Relaxed structures from a DFT study of these cases:
- a Si vacancy with added H near the interface of HfO2/SiO2 on Si0.75Ge0.25(001) strained to Si
- a Si vacancy near the interface of HfO2/SiO2 on Si0.75Ge0.25(001) strained to Si

They can include metastable forms and reference structures, such as a clean host or a free molecule. Learned potentials proposed many of the starting structures, and made any amorphous part.

A periodic cell (Ge22H5Hf33O130Si99, charge -3), relaxed in r2SCAN:
289
Lattice="10.8885 0 0 0 10.8885 0 1.0626 -0.3853 38.1647" pbc="T T T"
O 2.83 2.77 0.055
O 8.301 8.14 0.108
Si 4.035 3.868 0.229
Si 9.466 9.277 0.209
Si 1.585 1.753 0.335
Si 1.989 7.065 0.306
Si 4.059 9.396 0.296
Si 7.195 6.99 0.412
Si 7.491 1.812 0.501
Si 9.129 3.577 0.496
Si 0.232 8.143 1.507
Ge 2.815 0.064 1.554
Si 8.5 0.056 1.641
Si 5.662 2.783 1.606
Si 3.058 5.51 1.645
Ge 5.578 8.186 1.642
Ge 8.291 5.397 1.742
Ge 0.058 2.759 1.771
Si 4.285 1.389 2.943
Ge 1.55 4.213 3.011
Si 9.797 6.796 2.975
Si 1.506 9.525 2.983
Ge 7.009 9.619 2.985
Si 6.902 4.09 3.137
Si 4.324 6.806 3.121
Si 9.754 1.295 3.181
Si 5.601 0.057 4.38
Ge 2.922 2.738 4.375
Si 8.327 2.713 4.43
Si 0.189 5.511 4.446
Si 2.899 8.2 4.379
Ge 8.391 8.165 4.367
Si 0.242 -0.042 4.482
Si 5.638 5.473 4.524
Si 1.565 1.373 5.819
Si 6.963 1.375 5.774
Si 4.246 4.11 5.805
Si 9.712 4.1 5.785
Si 7.021 6.837 5.836
Si 1.551 6.858 5.772
Si 9.724 9.529 5.799
Si 4.267 9.566 5.766
Si 2.946 0.047 7.177
Ge 8.343 0.011 7.173
Ge 5.602 2.724 7.173
Si 11.063 2.734 7.172
Ge 2.886 5.484 7.183
Si 8.392 5.476 7.183
Si 5.637 8.218 7.16
Ge 11.055 8.153 7.194
Si 4.307 6.844 8.539
Si 4.274 1.361 8.601
Si 9.705 1.392 8.575
Si 1.522 4.087 8.559
Ge 6.998 4.128 8.567
Si 9.707 6.8 8.622
Si 6.978 9.543 8.589
Ge 1.552 9.575 8.572
Si 11.028 0.023 9.949
Si 2.965 2.818 9.913
Si 5.581 5.467 9.933
Si 5.687 0.056 9.977
Ge 8.242 2.636 10.03
Si 11.071 5.426 9.969
Ge 2.945 8.165 9.979
Si 8.338 8.19 9.969
Si 1.589 1.394 11.158
Si 4.465 3.982 11.343
Si 9.665 4.07 11.285
Si 6.953 6.811 11.289
Si 4.352 9.567 11.301
Si 1.557 6.771 11.351
Si 9.646 9.583 11.387
Si 6.698 1.498 11.557
Ge 3.012 0.142 12.579
Ge 11.07 2.658 12.556
Si 3.062 5.439 12.637
Ge 8.312 5.448 12.694
Si 11.073 8.177 12.702
Si 8.225 0.066 12.802
Ge 5.676 8.189 12.761
H 6.14 3.137 13.752
Ge 1.651 4.022 13.88
Si 1.66 9.57 13.869
Si 4.525 1.351 14.004
Si 9.772 1.305 14.067
Si 9.744 6.801 14.086
Si 4.235 6.85 14.165
Si 7.085 4.161 14.309
Ge 7.021 9.543 14.371
Si 2.767 2.395 15.181
Si 11.013 5.191 15.223
Si 0.577 0.157 15.293
Si 3.256 8.702 15.344
Si 8.817 2.982 15.374
Si 4.986 10.388 15.406
Si 5.87 5.799 15.488
Si 8.267 7.852 15.625
O 1.601 1.358 15.725
O 9.969 4.063 15.88
O 7.022 6.857 15.975
H 0.875 5.861 16.311
O 3.126 3.23 16.557
O 8.271 2.175 16.703
O 11.222 10.248 16.731
H 5.242 -0.162 16.843
O 2.469 8.591 16.833
O 5.12 5.433 16.903
O 8.951 8.071 17.125
Si 1.301 9.343 17.682
O 6.527 3.559 18.04
Si 2.638 3.325 18.085
Si 7.902 2.711 18.174
O 1.118 3.94 18.239
O 10.087 5.893 18.169
Si 5.337 4.633 18.27
Si 9.822 7.482 18.356
O 11.241 8.251 18.423
O 2.718 1.861 18.748
O 9.26 3.458 18.707
O 3.862 4.163 18.787
Si 10.555 4.468 18.801
O 2.002 10.225 18.858
O 7.461 1.507 19.143
O 5.952 5.544 19.469
Si 2.107 0.722 19.691
O 9.021 7.695 19.792
O 0.604 1.247 20.06
O 6.694 10.048 20.129
Si 7.561 0.521 20.402
O 10.773 4.719 20.383
O 9.16 0.228 20.564
Si 6.395 5.153 20.974
O 2.957 0.555 21.054
Si 10.41 1.005 21.203
O 7.842 4.505 21.251
Si 9.211 7.954 21.38
Hf 6.012 8.77 21.449
O 5.296 4.12 21.613
O 6.387 6.623 21.682
O 10.378 8.919 21.747
O 7.13 1.167 21.809
O 3.268 5.722 21.847
O 10.042 2.389 22.047
Hf 9.742 4.439 21.971
O 4.156 8.199 22.026
O 9.34 6.549 22.247
O 7.868 8.531 22.201
O 2.854 3.118 22.338
O 1.56 7.664 22.313
Si 3.903 4.328 22.371
O 11.033 0.248 22.498
Si 3.027 7.159 22.532
O 5.447 10.219 22.722
Hf 3.168 1.018 22.975
O 11.293 4.782 23.308
Hf 0.704 9.21 23.28
O 2.593 9.927 23.438
Hf 7.585 6.607 23.49
Hf 6.619 0.811 23.693
O 4.963 1.933 23.697
O 1.575 1.786 23.896
O 3.858 4.551 24.035
O 6.464 4.984 23.99
Hf 10.433 1.516 24.11
O 8.856 4.845 24.118
O 8.416 1.974 24.163
O 3.354 7.179 24.205
O 5.886 7.589 24.2
Hf 1.85 3.789 24.342
Hf 4.446 9.179 24.282
O 11.461 7.81 24.815
Hf 10.431 6.01 24.884
O 8.73 7.44 24.939
O 10.64 10.581 24.897
O 6.21 10.118 25.061
O 3.719 0.325 25.184
Hf 7.491 3.581 25.17
Hf 5.04 5.913 25.153
O 10.987 3.053 25.42
O 1.378 5.466 25.62
O 6.577 1.657 25.7
Hf 4.512 2.198 25.812
O 2.685 3.011 26.096
O 5.586 4.014 26.125
Hf 2.146 7.304 26.174
O 3.709 8.744 26.184
O 6.694 6.276 26.482
O 3.752 6.014 26.677
O 8.583 9.773 26.684
O 9.798 5.991 26.764
Hf 6.746 -0.251 26.926
Hf 8.291 7.601 26.931
Hf 10.501 10.402 26.945
O 1.449 0.763 27.025
O 1.271 9.108 27.026
Hf 3.036 10.471 27.037
O 7.996 3.753 27.06
O 9.922 1.441 27.197
Hf 0.932 2.699 27.313
O 4.723 0.905 27.497
O 6.529 8.771 27.727
Hf 6.501 4.915 28.04
O 1.924 6.889 28.232
O 9.971 7.951 28.167
O 7.274 1.124 28.356
O 10.38 3.906 28.364
Hf 8.863 2.486 28.521
O 2.215 3.794 28.495
O 4.87 3.737 28.675
Hf 3.385 5.459 28.658
O 8.023 6.164 28.703
Hf 9.953 5.851 28.885
O 5.218 6.403 29.009
O 2.752 9.712 29.023
O 10.608 10.329 29.04
Hf 0.829 8.508 29.128
Hf 5.576 1.886 29.3
O 0.913 1.861 29.52
O 7.282 3.464 29.546
Hf 5.766 8.324 29.536
O 5.4 10.472 29.791
O 3.718 1.5 30.035
O 11.046 6.939 30.273
O 9.263 1.877 30.43
Hf 2.351 2.964 30.354
O 7.376 8.197 30.534
O 2.883 5.123 30.55
Hf 10.886 0.486 30.737
Hf 3.601 10.356 30.658
O 9.521 4.653 30.898
O 0.907 9.356 31.049
O 4.399 8.469 31.051
O 5.836 2.507 31.381
Hf 7.905 3.233 31.529
O 1.943 0.848 31.754
O 1.042 3.676 31.813
Si 10.559 4.489 32.112
Si 7.699 8.401 32.099
O 3.489 3.374 32.228
O 7.064 4.927 32.222
Hf 11.15 7.861 32.291
O 9.867 0.094 32.437
O 2.375 7.207 32.419
O 9.158 7.841 32.373
O 7.448 9.949 32.471
Hf 2.492 5.175 32.611
Si 4.827 2.598 32.659
O 7.787 1.704 32.78
O 11.219 5.802 32.776
O 6.489 7.587 32.918
O 3.207 9.832 32.859
O 4.258 1.113 33.035
Si 8.393 0.247 33.076
Si 2.745 0.47 33.139
O 4.715 5.938 33.092
Hf 4.04 7.945 33.107
O 9.746 3.576 33.219
Si 6.364 5.931 33.24
O 5.429 3.316 33.998
O 11.182 8.717 34.086
O 1.916 0.776 34.455
O 2.432 5.186 34.577
O 8.246 0.063 34.7
O 7.175 5.827 34.653
Si 9.965 3.427 34.878
O 3.405 7.6 34.969
O 11.493 2.875 35.207
O 8.77 2.501 35.411
O 9.625 4.908 35.417
O 9.245 7.46 35.388
O 3.472 2.539 35.467
Si 5.098 2.796 35.528
Si 10.744 8.132 35.519
Si 1.943 1.952 35.584
Si 8.475 6.053 35.618
Si 2.43 6.438 35.6
Si 7.789 1.233 35.717
O 6.176 1.56 35.657
O 11.806 6.964 35.865
O 5.43 3.789 36.776
O 10.805 9.202 36.767
O 1.848 1.258 37.04
O 2.832 5.866 37.068
O 7.856 5.98 37.114
O 8.111 0.766 37.215
H 5.771 9.581 37.249
H 10.69 3.62 37.339
O 4.01 7.911 37.969

A periodic cell (Ge22H5Hf33O130Si99, charge -2, net moment 1 μB), relaxed in r2SCAN:
289
Lattice="10.8885 0 0 0 10.8885 0 1.0626 -0.3853 38.1647" pbc="T T T"
O 2.859 2.772 0.047
O 8.331 8.135 0.099
Si 4.061 3.873 0.228
Si 9.489 9.278 0.209
Si 1.615 1.756 0.337
Si 2.015 7.071 0.306
Si 4.09 9.394 0.289
Si 7.222 6.989 0.413
Si 7.517 1.808 0.497
Si 9.16 3.575 0.493
Si 0.262 8.151 1.507
Ge 2.851 0.065 1.551
Si 8.529 0.056 1.644
Si 5.693 2.786 1.605
Si 3.083 5.514 1.646
Ge 5.609 8.19 1.642
Ge 8.324 5.398 1.739
Ge 0.09 2.765 1.772
Si 4.318 1.394 2.947
Ge 1.577 4.219 3.015
Si 9.83 6.799 2.972
Si 1.542 9.53 2.98
Ge 7.041 9.62 2.987
Si 6.936 4.091 3.136
Si 4.354 6.811 3.12
Si 9.789 1.298 3.181
Si 5.64 0.063 4.383
Ge 2.959 2.748 4.376
Si 8.37 2.72 4.437
Si 2.934 8.21 4.384
Ge 8.427 8.166 4.364
Si 0.283 -0.036 4.48
Si 0.222 5.521 4.451
Si 5.667 5.467 4.516
Si 1.613 1.378 5.816
Si 7.009 1.377 5.777
Si 4.279 4.118 5.814
Si 9.756 4.103 5.795
Si 7.06 6.82 5.821
Si 1.59 6.863 5.776
Si 9.771 9.526 5.789
Si 4.307 9.576 5.772
Si 5.674 8.194 7.137
Ge 8.401 0.012 7.162
Si 2.992 0.064 7.19
Ge 5.639 2.726 7.168
Si 0.252 2.754 7.174
Ge 2.923 5.499 7.199
Si 8.421 5.473 7.189
Ge 0.207 8.158 7.197
Si 9.796 1.389 8.548
Si 7.046 9.492 8.533
Si 4.315 1.394 8.622
Si 1.588 4.098 8.599
Ge 7 4.143 8.577
Si 9.748 6.793 8.615
Si 4.341 6.864 8.556
Ge 1.595 9.585 8.569
Si 5.717 -0.038 9.875
Ge 8.386 2.698 9.948
Si 11.11 0.043 9.963
Si 3.058 2.872 9.989
Si 11.103 5.44 9.982
Si 5.603 5.495 9.966
Ge 2.979 8.199 9.998
Si 8.392 8.177 9.965
Si 1.667 1.43 11.188
Si 7.065 1.225 11.299
Si 9.686 4.115 11.323
Si 7.003 6.815 11.296
Si 4.396 9.603 11.329
Si 1.565 6.815 11.354
Si 9.736 9.555 11.362
Si 4.48 4.124 11.493
H 6.087 2.069 12.025
Ge 11.08 2.66 12.55
Ge 3.167 0.274 12.634
Si 2.997 5.527 12.688
Si 11.128 8.212 12.711
Si 8.347 -0.056 12.821
Ge 8.213 5.37 12.754
Ge 5.685 8.175 12.752
Si 1.72 9.673 13.85
Ge 1.589 4.061 13.905
Si 9.713 6.832 14.019
Si 9.753 1.339 14.064
Si 6.655 3.876 14.059
Si 4.592 1.537 14.22
Si 4.224 6.902 14.195
Ge 6.992 9.511 14.374
Si 2.715 2.478 15.237
Si 8.556 2.986 15.232
Si 10.85 5.178 15.181
Si 0.567 0.215 15.279
Si 5.833 5.676 15.405
Si 3.266 8.777 15.356
Si 5.027 10.447 15.471
Si 8.223 7.785 15.586
O 9.679 4.118 15.722
O 1.58 1.406 15.774
O 7.075 6.658 15.855
H 0.671 5.767 16.339
O 8.092 2.222 16.629
O 3.059 3.332 16.599
O 11.179 10.261 16.685
O 2.446 8.627 16.828
O 5.124 5.384 16.872
H 5.358 10.667 16.916
O 8.85 8.041 17.113
Si 1.249 9.361 17.645
Si 7.834 2.707 18.132
Si 2.579 3.391 18.121
O 6.435 3.522 18.168
O 10.007 5.907 18.201
O 1.047 3.966 18.255
Si 5.284 4.652 18.277
Si 9.754 7.5 18.337
O 11.175 8.27 18.377
O 9.204 3.452 18.647
O 2.672 1.916 18.769
O 3.797 4.237 18.826
Si 10.477 4.474 18.794
O 1.93 10.257 18.83
O 7.496 1.456 19.092
O 5.909 5.598 19.458
Si 2.041 0.749 19.657
O 8.982 7.742 19.796
O 11.427 1.268 20.045
O 6.657 10.058 20.14
Si 7.525 0.536 20.392
O 10.699 4.698 20.383
O 9.108 0.222 20.65
Si 6.357 5.174 20.95
O 2.892 0.557 21.027
Si 10.38 1.014 21.215
O 7.802 4.523 21.25
Si 9.174 7.973 21.382
Hf 5.985 8.772 21.439
O 5.263 4.137 21.596
O 6.351 6.636 21.686
O 7.042 1.216 21.777
O 3.229 5.742 21.83
O 10.33 8.937 21.787
Hf 9.692 4.444 21.972
O 10.016 2.394 22.073
O 4.135 8.215 22.068
O 9.304 6.562 22.244
O 7.825 8.543 22.213
O 2.819 3.131 22.324
Si 3.867 4.346 22.344
O 1.533 7.684 22.316
O 11.057 0.27 22.495
Si 2.995 7.168 22.536
O 5.4 10.241 22.718
Hf 3.114 1.018 22.922
O 11.266 4.798 23.308
Hf 0.679 9.224 23.289
O 2.576 9.942 23.45
Hf 7.557 6.608 23.484
Hf 6.563 0.834 23.66
O 4.88 1.929 23.716
O 1.574 1.802 23.903
O 3.824 4.572 24.009
O 6.445 4.979 23.986
Hf 10.419 1.528 24.108
O 8.835 4.849 24.123
O 8.39 1.964 24.16
O 3.323 7.181 24.212
O 5.861 7.585 24.219
Hf 1.824 3.814 24.327
Hf 4.431 9.173 24.271
O 11.443 7.817 24.825
Hf 10.409 6.021 24.882
O 8.706 7.438 24.942
O 10.619 10.59 24.893
O 6.204 10.131 25.038
Hf 5.018 5.9 25.146
O 3.702 0.318 25.221
Hf 7.482 3.585 25.169
O 10.977 3.056 25.418
O 1.357 5.467 25.623
O 6.555 1.656 25.687
Hf 4.513 2.179 25.848
O 2.692 3.002 26.063
O 5.567 3.993 26.106
Hf 2.138 7.303 26.167
O 3.698 8.753 26.183
O 6.681 6.258 26.487
O 3.738 6.005 26.671
O 8.585 9.759 26.676
O 9.773 5.986 26.763
Hf 6.794 -0.252 26.897
Hf 8.28 7.575 26.932
Hf 10.505 10.403 26.944
O 1.441 0.76 27.012
O 1.266 9.107 27.027
O 7.979 3.742 27.063
Hf 3.012 10.459 27.054
O 9.911 1.436 27.193
Hf 0.926 2.701 27.309
O 4.682 0.892 27.507
O 6.48 8.807 27.71
Hf 6.494 4.903 28.05
O 1.926 6.891 28.23
O 9.959 7.938 28.171
O 7.252 1.123 28.338
O 10.374 3.901 28.355
Hf 8.861 2.482 28.529
O 2.221 3.784 28.479
O 4.881 3.683 28.644
Hf 3.369 5.46 28.655
O 8.01 6.158 28.707
Hf 9.942 5.844 28.898
O 5.21 6.388 29.005
O 2.758 9.706 29.026
O 10.605 10.322 29.033
Hf 0.819 8.499 29.133
Hf 5.58 1.871 29.347
O 0.912 1.857 29.508
Hf 5.753 8.324 29.539
O 7.286 3.456 29.557
O 5.397 10.479 29.815
O 3.712 1.496 30.046
O 11.05 6.926 30.267
O 9.264 1.866 30.425
Hf 2.346 2.961 30.355
O 2.884 5.106 30.541
O 7.37 8.199 30.519
Hf 10.887 0.478 30.739
Hf 3.593 10.353 30.675
O 9.527 4.65 30.889
O 4.393 8.462 31.043
O 0.906 9.348 31.043
O 5.838 2.493 31.388
Hf 7.915 3.231 31.546
O 1.936 0.841 31.756
O 1.043 3.67 31.81
Si 10.563 4.487 32.11
Si 7.7 8.393 32.089
O 3.492 3.369 32.224
O 7.063 4.92 32.22
Hf 11.154 7.856 32.301
O 9.868 0.085 32.431
O 2.381 7.198 32.413
O 9.16 7.831 32.35
O 7.452 9.94 32.463
Hf 2.499 5.169 32.62
Si 4.823 2.589 32.667
O 7.791 1.692 32.775
O 11.222 5.798 32.773
O 6.49 7.579 32.904
O 3.2 9.824 32.854
O 4.252 1.101 33.026
Si 8.395 0.236 33.078
Si 2.738 0.463 33.145
O 4.716 5.931 33.091
Hf 4.043 7.937 33.115
O 9.741 3.572 33.207
Si 6.366 5.925 33.242
O 5.436 3.306 33.996
O 11.183 8.715 34.083
O 1.916 0.77 34.462
O 2.435 5.184 34.577
O 8.248 0.053 34.697
O 7.18 5.828 34.65
Si 9.97 3.423 34.875
O 3.405 7.596 34.965
O 11.501 2.873 35.192
O 8.775 2.493 35.398
O 9.629 4.905 35.403
O 9.251 7.46 35.377
O 3.48 2.537 35.456
Si 5.108 2.791 35.533
Si 10.748 8.132 35.522
Si 1.95 1.953 35.588
Si 8.482 6.052 35.618
Si 2.432 6.434 35.606
Si 7.796 1.226 35.718
O 6.184 1.553 35.656
O 11.808 6.96 35.858
O 5.447 3.793 36.769
O 10.819 9.205 36.762
O 1.863 1.266 37.044
O 2.843 5.869 37.068
O 7.872 5.979 37.113
O 8.132 0.763 37.212
H 5.802 9.576 37.24
H 10.707 3.612 37.327
O 4.041 7.909 37.959

A periodic cell (Ge22H5Hf33O130Si99, charge -2, net moment 1 μB), relaxed in r2SCAN:
289
Lattice="10.8885 0 0 0 10.8885 0 1.0626 -0.3853 38.1647" pbc="T T T"
O 2.826 2.771 0.056
O 8.295 8.14 0.106
Si 4.032 3.868 0.229
Si 9.46 9.276 0.208
Si 1.581 1.753 0.335
Si 1.982 7.064 0.306
Si 4.05 9.393 0.293
Si 7.19 6.988 0.41
Si 7.484 1.808 0.5
Si 9.124 3.577 0.496
Si 0.224 8.143 1.508
Ge 2.809 0.062 1.554
Si 8.493 0.054 1.642
Si 5.655 2.781 1.612
Si 3.051 5.508 1.645
Ge 5.571 8.185 1.639
Ge 8.285 5.397 1.742
Ge 0.053 2.759 1.77
Si 4.274 1.388 2.948
Ge 1.541 4.215 3.01
Si 9.788 6.798 2.975
Si 1.497 9.527 2.982
Ge 7 9.62 2.984
Si 6.893 4.097 3.141
Si 4.316 6.808 3.119
Si 9.745 1.298 3.18
Si 5.593 0.057 4.381
Ge 2.909 2.738 4.378
Si 8.321 2.718 4.434
Si 0.182 5.513 4.445
Si 2.89 8.202 4.378
Ge 8.381 8.166 4.367
Si 0.231 -0.042 4.482
Si 5.628 5.476 4.528
Si 1.551 1.372 5.821
Si 6.957 1.374 5.773
Si 4.239 4.106 5.804
Si 9.709 4.102 5.785
Si 7.016 6.839 5.84
Si 1.545 6.858 5.77
Si 9.716 9.527 5.798
Si 4.259 9.564 5.766
Si 2.935 0.043 7.173
Ge 8.336 0.011 7.171
Ge 5.596 2.723 7.171
Si 11.051 2.734 7.178
Ge 2.879 5.482 7.18
Si 8.39 5.479 7.182
Si 5.63 8.223 7.167
Ge 11.049 8.153 7.193
Si 4.295 6.846 8.535
Si 4.26 1.361 8.591
Si 9.687 1.392 8.582
Si 1.512 4.092 8.559
Ge 6.995 4.132 8.561
Si 9.7 6.805 8.623
Ge 1.54 9.576 8.572
Si 6.973 9.552 8.594
Si 11.017 0.026 9.949
Si 2.955 2.813 9.906
Si 5.583 5.475 9.924
Si 5.662 0.056 9.977
Ge 8.226 2.647 10.039
Si 11.063 5.427 9.97
Ge 2.933 8.162 9.975
Si 8.332 8.195 9.971
Si 1.582 1.393 11.157
Si 4.473 3.972 11.318
Si 9.661 4.073 11.289
Si 1.559 6.761 11.35
Si 6.951 6.814 11.291
Si 4.34 9.558 11.299
Si 9.637 9.589 11.387
Si 6.672 1.5 11.559
Ge 3.001 0.133 12.573
Ge 11.067 2.66 12.556
Si 3.075 5.424 12.639
Ge 8.311 5.453 12.697
Si 11.07 8.174 12.7
Si 8.215 0.079 12.815
Ge 5.674 8.192 12.76
H 6.146 3.146 13.758
Ge 1.65 4.024 13.879
Si 1.655 9.564 13.867
Si 4.532 1.332 13.986
Si 9.775 1.312 14.072
Si 9.744 6.803 14.089
Si 4.239 6.847 14.163
Si 7.09 4.168 14.317
Ge 7.019 9.544 14.374
Si 2.779 2.401 15.171
Si 11.017 5.197 15.226
Si 0.584 0.158 15.29
Si 3.251 8.695 15.341
Si 8.823 2.988 15.379
Si 4.981 10.38 15.406
Si 5.874 5.805 15.491
Si 8.268 7.857 15.628
O 1.628 1.347 15.712
O 9.976 4.068 15.887
O 7.022 6.864 15.98
H 0.882 5.869 16.311
O 3.138 3.228 16.552
O 8.275 2.181 16.708
O 11.227 10.255 16.73
H 5.23 -0.158 16.841
O 2.464 8.584 16.83
O 5.12 5.438 16.903
O 8.95 8.079 17.128
Si 1.301 9.342 17.678
O 6.538 3.573 18.049
Si 2.645 3.329 18.077
Si 7.909 2.721 18.176
O 1.125 3.947 18.231
O 10.089 5.9 18.171
Si 5.34 4.64 18.27
Si 9.822 7.489 18.358
O 11.239 8.259 18.428
O 2.719 1.867 18.745
O 9.27 3.463 18.712
O 3.867 4.164 18.786
Si 10.564 4.474 18.795
O 2.008 10.225 18.852
O 7.468 1.518 19.148
O 5.949 5.556 19.471
Si 2.102 0.724 19.676
O 9.023 7.703 19.798
O 0.598 1.246 20.049
O 6.692 10.062 20.141
Si 7.557 0.539 20.409
O 10.786 4.725 20.38
O 9.151 0.238 20.595
O 2.951 0.556 21.045
Si 6.397 5.162 20.971
Si 10.416 1.013 21.205
O 7.847 4.519 21.255
Si 9.213 7.963 21.383
Hf 6.017 8.776 21.449
O 5.302 4.126 21.614
O 6.387 6.632 21.685
O 7.107 1.191 21.811
O 3.271 5.733 21.838
O 10.373 8.934 21.759
Hf 9.75 4.449 21.961
O 10.053 2.398 22.053
O 4.165 8.209 22.051
O 7.867 8.538 22.207
O 2.857 3.124 22.336
O 9.347 6.559 22.252
O 1.564 7.675 22.311
Si 3.904 4.338 22.362
O 11.06 0.261 22.495
Si 3.028 7.164 22.533
O 5.437 10.234 22.728
Hf 3.16 1.018 22.952
O 11.299 4.791 23.308
Hf 0.707 9.216 23.282
O 2.599 9.934 23.445
Hf 7.59 6.605 23.487
Hf 6.605 0.823 23.69
O 4.936 1.934 23.72
O 1.594 1.795 23.901
O 3.855 4.566 24.024
O 6.473 4.983 23.991
Hf 10.442 1.523 24.106
O 8.865 4.846 24.119
O 8.421 1.966 24.166
O 3.354 7.182 24.209
O 5.891 7.587 24.21
Hf 1.854 3.804 24.338
Hf 4.454 9.172 24.277
O 11.467 7.813 24.817
Hf 10.434 6.016 24.886
O 8.731 7.438 24.944
O 10.641 10.587 24.893
O 6.217 10.125 25.058
O 3.721 0.324 25.204
Hf 7.508 3.584 25.171
Hf 5.046 5.907 25.152
O 10.998 3.055 25.418
O 1.382 5.466 25.625
O 6.587 1.654 25.702
Hf 4.533 2.186 25.845
O 2.707 3.002 26.079
O 5.594 4.001 26.114
Hf 2.157 7.304 26.17
O 3.718 8.753 26.185
O 6.698 6.267 26.49
O 3.759 6.01 26.674
O 8.598 9.763 26.681
O 9.796 5.987 26.765
Hf 6.797 -0.252 26.918
Hf 8.297 7.582 26.935
Hf 10.518 10.405 26.943
O 1.454 0.761 27.015
O 1.279 9.107 27.025
Hf 3.031 10.466 27.047
O 8.001 3.747 27.065
O 9.925 1.439 27.196
Hf 0.938 2.7 27.312
O 4.712 0.88 27.506
O 6.504 8.798 27.722
Hf 6.507 4.904 28.048
O 1.939 6.89 28.23
O 9.974 7.94 28.173
O 7.271 1.122 28.355
O 10.388 3.903 28.361
Hf 8.875 2.484 28.531
O 2.228 3.786 28.485
O 4.887 3.694 28.649
Hf 3.384 5.457 28.656
O 8.026 6.159 28.706
Hf 9.957 5.846 28.897
O 5.223 6.388 29.009
O 2.767 9.707 29.022
O 10.617 10.323 29.034
Hf 0.834 8.502 29.131
Hf 5.588 1.874 29.338
O 0.918 1.856 29.51
Hf 5.761 8.321 29.543
O 7.292 3.457 29.555
O 5.406 10.476 29.816
O 3.72 1.497 30.04
O 11.06 6.93 30.27
O 9.273 1.871 30.431
Hf 2.352 2.961 30.355
O 2.891 5.111 30.543
O 7.376 8.194 30.525
Hf 10.893 0.479 30.739
Hf 3.601 10.353 30.67
O 9.529 4.654 30.891
O 4.396 8.462 31.047
O 0.914 9.351 31.046
O 5.841 2.496 31.388
Hf 7.917 3.231 31.543
O 1.942 0.844 31.754
O 1.045 3.673 31.81
Si 10.565 4.489 32.11
Si 7.702 8.392 32.093
O 3.493 3.369 32.224
O 7.063 4.92 32.219
Hf 11.155 7.858 32.297
O 9.871 0.083 32.433
O 2.38 7.202 32.417
O 9.162 7.829 32.358
O 7.454 9.94 32.467
Hf 2.5 5.171 32.616
Si 4.826 2.591 32.665
O 7.794 1.693 32.776
O 11.223 5.8 32.775
O 6.49 7.58 32.909
O 3.204 9.827 32.857
O 4.255 1.106 33.032
Si 8.398 0.236 33.077
Si 2.741 0.466 33.143
O 4.714 5.933 33.089
Hf 4.042 7.94 33.115
O 9.741 3.575 33.209
Si 6.363 5.925 33.239
O 5.43 3.312 33.998
O 11.179 8.716 34.085
O 1.911 0.772 34.456
O 2.432 5.182 34.576
O 8.247 0.055 34.699
O 7.172 5.824 34.651
Si 9.962 3.424 34.874
O 3.404 7.593 34.969
O 11.491 2.874 35.198
O 8.766 2.496 35.401
O 9.622 4.905 35.408
O 9.242 7.458 35.382
O 3.47 2.534 35.462
Si 5.097 2.791 35.53
Si 10.74 8.13 35.519
Si 1.94 1.952 35.583
Si 8.472 6.051 35.616
Si 2.425 6.432 35.602
Si 7.786 1.229 35.714
O 6.174 1.553 35.652
O 11.802 6.961 35.859
O 5.429 3.784 36.776
O 10.801 9.2 36.766
O 1.843 1.262 37.04
O 2.825 5.862 37.069
O 7.855 5.976 37.111
O 8.108 0.768 37.213
H 5.762 9.58 37.245
H 10.673 3.615 37.332
O 4 7.911 37.967
